Relaxed structures: Fm-3m Al(100) on I41/a CaWO4(001)

13 cells of Al(100) on 4 of CaWO4(001), with [05-1] along [100]; the film is strained by +3.0% and +3.0% in the plane and −2.9% along its normal. The learned potential PET-MAD placed the film on the substrate, for up to three pairs of terminations. DFT then relaxed up to 6 Å on each side of the interface, with the rest of the substrate held and the rest of the film rigid, and the same atoms of each slab alone.

The interface (Al78Ca28O112W28), relaxed in r2SCAN+rVV10:
246
Lattice="10.4434 0 0 0 10.4434 0 0 0 44.8" pbc="T T F"
O 4.329 1.166 7.182
O 9.551 1.166 7.182
O 0.888 4.069 7.182
O 6.109 4.069 7.182
O 4.329 6.388 7.182
O 9.551 6.388 7.182
O 0.888 9.291 7.182
O 6.109 9.291 7.182
W 5.217 0.004 8.167
W 10.439 0.004 8.167
Ca 2.607 2.612 8.191
Ca 7.828 2.612 8.191
W 5.217 5.226 8.167
W 10.439 5.226 8.167
Ca 2.607 7.833 8.191
Ca 7.828 7.833 8.191
O 1.287 0.911 9.069
O 6.509 0.911 9.069
O 3.929 4.314 9.066
O 9.15 4.314 9.066
O 1.287 6.133 9.069
O 6.509 6.133 9.069
O 3.929 9.536 9.066
O 9.15 9.536 9.066
O 3.968 1.751 9.98
O 9.19 1.751 9.98
O 1.252 3.473 9.983
O 6.474 3.473 9.983
O 3.968 6.973 9.98
O 9.19 6.973 9.98
O 1.252 8.695 9.983
O 6.474 8.695 9.983
Ca 2.609 0.001 10.921
Ca 7.831 0.001 10.921
W -0.001 2.611 10.929
W 5.221 2.611 10.929
Ca 2.609 5.222 10.921
Ca 7.831 5.222 10.921
W -0.001 7.832 10.929
W 5.221 7.832 10.929
O 0.816 1.363 11.908
O 6.038 1.363 11.908
O 4.404 3.86 11.909
O 9.626 3.86 11.909
O 0.816 6.584 11.908
O 6.038 6.584 11.908
O 4.404 9.082 11.909
O 9.626 9.082 11.909
O 3.429 1.351 12.794
O 8.651 1.351 12.794
O 1.793 3.87 12.794
O 7.014 3.87 12.794
O 3.429 6.573 12.794
O 8.651 6.573 12.794
O 1.793 9.092 12.794
O 7.014 9.092 12.794
Ca 0 0 13.772
Ca 5.222 0 13.772
W 2.611 2.611 13.772
W 7.832 2.611 13.772
Ca 0 5.222 13.772
Ca 5.222 5.222 13.772
W 2.611 7.832 13.772
W 7.832 7.832 13.772
O 1.351 1.793 14.749
O 6.573 1.793 14.749
O 3.87 3.429 14.749
O 9.092 3.429 14.749
O 1.351 7.014 14.749
O 6.573 7.014 14.749
O 3.87 8.651 14.749
O 9.092 8.651 14.749
O 3.87 0.818 15.608
O 9.092 0.818 15.608
O 1.351 4.404 15.608
O 6.573 4.404 15.608
O 3.87 6.04 15.608
O 9.092 6.04 15.608
O 1.351 9.625 15.608
O 6.573 9.625 15.608
W 2.611 0 16.586
W 7.832 0 16.586
Ca 0 2.611 16.586
Ca 5.222 2.611 16.586
W 2.611 5.222 16.586
W 7.832 5.222 16.586
Ca 0 7.832 16.586
Ca 5.222 7.832 16.586
O 1.793 1.26 17.564
O 7.014 1.26 17.564
O 3.429 3.962 17.564
O 8.651 3.962 17.564
O 1.793 6.481 17.564
O 7.014 6.481 17.564
O 3.429 9.184 17.564
O 8.651 9.184 17.564
O 4.404 1.26 18.423
O 9.625 1.26 18.423
O 0.818 3.962 18.423
O 6.04 3.962 18.423
O 4.404 6.481 18.423
O 9.625 6.481 18.423
O 0.818 9.184 18.423
O 6.04 9.184 18.423
W 0 0 19.401
W 5.222 0 19.401
Ca 2.611 2.611 19.401
Ca 7.832 2.611 19.401
W 0 5.222 19.401
W 5.222 5.222 19.401
Ca 2.611 7.832 19.401
Ca 7.832 7.832 19.401
O 1.26 0.818 20.379
O 6.481 0.818 20.379
O 3.962 4.404 20.379
O 9.184 4.404 20.379
O 1.26 6.04 20.379
O 6.481 6.04 20.379
O 3.962 9.625 20.379
O 9.184 9.625 20.379
O 3.953 1.758 21.204
O 1.281 3.424 21.178
O 3.945 7.02 21.177
O 1.271 8.689 21.201
O 9.177 1.776 21.289
O 6.477 3.433 21.316
O 9.193 7.011 21.317
O 6.486 8.67 21.288
Ca 2.613 5.224 22.142
W 5.219 2.527 22.203
W 0.026 2.633 22.187
W 5.198 7.812 22.188
W 0.008 7.918 22.203
Ca 2.613 0.004 22.261
Ca 7.835 0.001 22.317
Ca 7.837 5.223 22.302
O 6.067 1.278 23.132
O 9.629 3.908 23.095
O 6.05 6.542 23.091
O 9.604 9.167 23.131
O 0.809 1.411 23.238
O 4.417 9.036 23.24
O 4.361 3.736 23.263
O 0.873 6.713 23.26
O 1.725 3.981 23.936
O 3.514 6.472 23.928
O 3.534 1.329 24.046
O 1.695 9.125 24.039
O 8.581 1.245 24.424
O 7.238 3.975 24.374
O 8.441 6.477 24.376
O 7.098 9.206 24.429
W 2.816 2.83 24.79
W 2.432 7.633 24.782
Ca 5.362 5.199 24.874
Ca 10.324 5.26 24.877
Ca 5.25 0.036 25.017
Ca 10.424 10.412 25.014
W 7.968 2.64 25.373
W 7.715 7.811 25.378
O 6.248 2.055 25.957
O 9.605 3.396 25.974
O 3.811 3.853 25.967
O 1.44 6.614 25.963
O 6.07 7.065 25.971
O 9.434 8.404 25.958
O 1.818 2.085 26.111
O 3.433 8.388 26.096
Al 6.339 2.667 27.716
Al 10.161 3.647 27.743
Al 5.537 6.832 27.745
Al 9.357 7.798 27.717
Al 3.854 4.427 27.771
Al 1.403 6.042 27.768
Al 2.186 1.875 27.906
Al 7.871 5.271 27.869
Al 3.073 8.608 27.894
Al 8.699 1.132 27.95
Al 7.001 9.343 27.951
Al 4.6 0.415 28.103
Al 0.657 10.058 28.1
Al 1.825 4.038 29.648
Al 3.434 6.443 29.641
Al 4.239 2.498 29.726
Al 5.851 4.814 29.715
Al 9.864 5.667 29.729
Al 1.026 7.98 29.723
Al 6.66 0.863 29.83
Al 0.207 1.688 29.789
Al 8.249 3.252 29.761
Al 7.456 7.233 29.773
Al 5.052 8.79 29.79
Al 9.044 9.613 29.828
Al 2.63 0.017 29.925
Al 4.649 0.415 31.715
Al 8.66 1.223 31.71
Al 2.228 2.06 31.682
Al 6.23 2.845 31.69
Al 10.247 3.676 31.665
Al 3.817 4.459 31.663
Al 7.852 5.238 31.69
Al 1.449 6.022 31.667
Al 5.46 6.803 31.664
Al 9.478 7.637 31.692
Al 3.036 8.421 31.683
Al 7.048 9.26 31.712
Al 0.613 10.066 31.714
Al 2.632 0.019 33.613
Al 6.649 0.822 33.613
Al 0.222 1.626 33.613
Al 4.239 2.429 33.613
Al 8.256 3.232 33.613
Al 1.829 4.036 33.613
Al 5.846 4.839 33.613
Al 9.862 5.642 33.613
Al 3.436 6.446 33.613
Al 7.452 7.249 33.613
Al 1.026 8.052 33.613
Al 5.042 8.856 33.613
Al 9.059 9.659 33.613
Al 4.643 0.421 35.576
Al 8.659 1.224 35.576
Al 2.233 2.028 35.576
Al 6.25 2.831 35.576
Al 10.266 3.634 35.576
Al 3.839 4.438 35.576
Al 7.856 5.241 35.576
Al 1.429 6.044 35.576
Al 5.446 6.848 35.576
Al 9.463 7.651 35.576
Al 3.036 8.454 35.576
Al 7.053 9.258 35.576
Al 0.626 10.061 35.576
Al 2.634 0.018 37.558
Al 6.651 0.821 37.558
Al 0.224 1.625 37.558
Al 4.241 2.428 37.558
Al 8.258 3.231 37.558
Al 1.831 4.035 37.558
Al 5.848 4.838 37.558
Al 9.864 5.641 37.558
Al 3.438 6.445 37.558
Al 7.454 7.248 37.558
Al 1.028 8.051 37.558
Al 5.044 8.855 37.558
Al 9.061 9.658 37.558

The strained slab of Fm-3m Al(100) alone (Al78), relaxed in r2SCAN+rVV10:
78
Lattice="10.4434 0 0 0 10.4434 0 0 0 23.04" pbc="T T F"
Al 4.649 0.433 6.727
Al 8.666 1.236 6.727
Al 2.239 2.039 6.727
Al 6.256 2.843 6.727
Al 10.273 3.646 6.727
Al 3.846 4.449 6.727
Al 7.863 5.253 6.727
Al 1.436 6.056 6.727
Al 5.453 6.859 6.727
Al 9.469 7.663 6.727
Al 3.043 8.466 6.727
Al 7.059 9.269 6.727
Al 0.633 10.073 6.727
Al 2.641 0.031 8.669
Al 6.658 0.835 8.669
Al 0.231 1.638 8.669
Al 4.248 2.441 8.669
Al 8.264 3.245 8.669
Al 1.838 4.048 8.669
Al 5.854 4.851 8.669
Al 9.871 5.655 8.669
Al 3.444 6.458 8.669
Al 7.461 7.261 8.669
Al 1.034 8.065 8.669
Al 5.051 8.868 8.669
Al 9.068 9.671 8.669
Al 4.649 0.433 10.584
Al 8.666 1.236 10.584
Al 2.239 2.04 10.584
Al 6.256 2.843 10.584
Al 10.272 3.646 10.584
Al 3.846 4.45 10.584
Al 7.862 5.253 10.584
Al 1.436 6.056 10.584
Al 5.452 6.86 10.584
Al 9.469 7.663 10.584
Al 3.042 8.466 10.584
Al 7.059 9.27 10.584
Al 0.632 10.073 10.584
Al 2.64 0.032 12.505
Al 6.657 0.835 12.505
Al 0.231 1.638 12.505
Al 4.247 2.442 12.505
Al 8.264 3.245 12.505
Al 1.837 4.048 12.505
Al 5.854 4.852 12.505
Al 9.87 5.655 12.505
Al 3.444 6.458 12.505
Al 7.46 7.262 12.505
Al 1.034 8.065 12.505
Al 5.051 8.868 12.505
Al 9.067 9.672 12.505
Al 4.651 0.434 14.467
Al 8.668 1.237 14.467
Al 2.241 2.04 14.467
Al 6.258 2.844 14.467
Al 10.274 3.647 14.467
Al 3.848 4.45 14.467
Al 7.864 5.254 14.467
Al 1.438 6.057 14.467
Al 5.454 6.86 14.467
Al 9.471 7.664 14.467
Al 3.044 8.467 14.467
Al 7.061 9.27 14.467
Al 0.634 10.074 14.467
Al 2.642 0.031 16.449
Al 6.659 0.834 16.449
Al 0.232 1.637 16.449
Al 4.249 2.441 16.449
Al 8.266 3.244 16.449
Al 1.839 4.047 16.449
Al 5.856 4.851 16.449
Al 9.872 5.654 16.449
Al 3.446 6.457 16.449
Al 7.463 7.261 16.449
Al 1.036 8.064 16.449
Al 5.052 8.867 16.449
Al 9.069 9.671 16.449
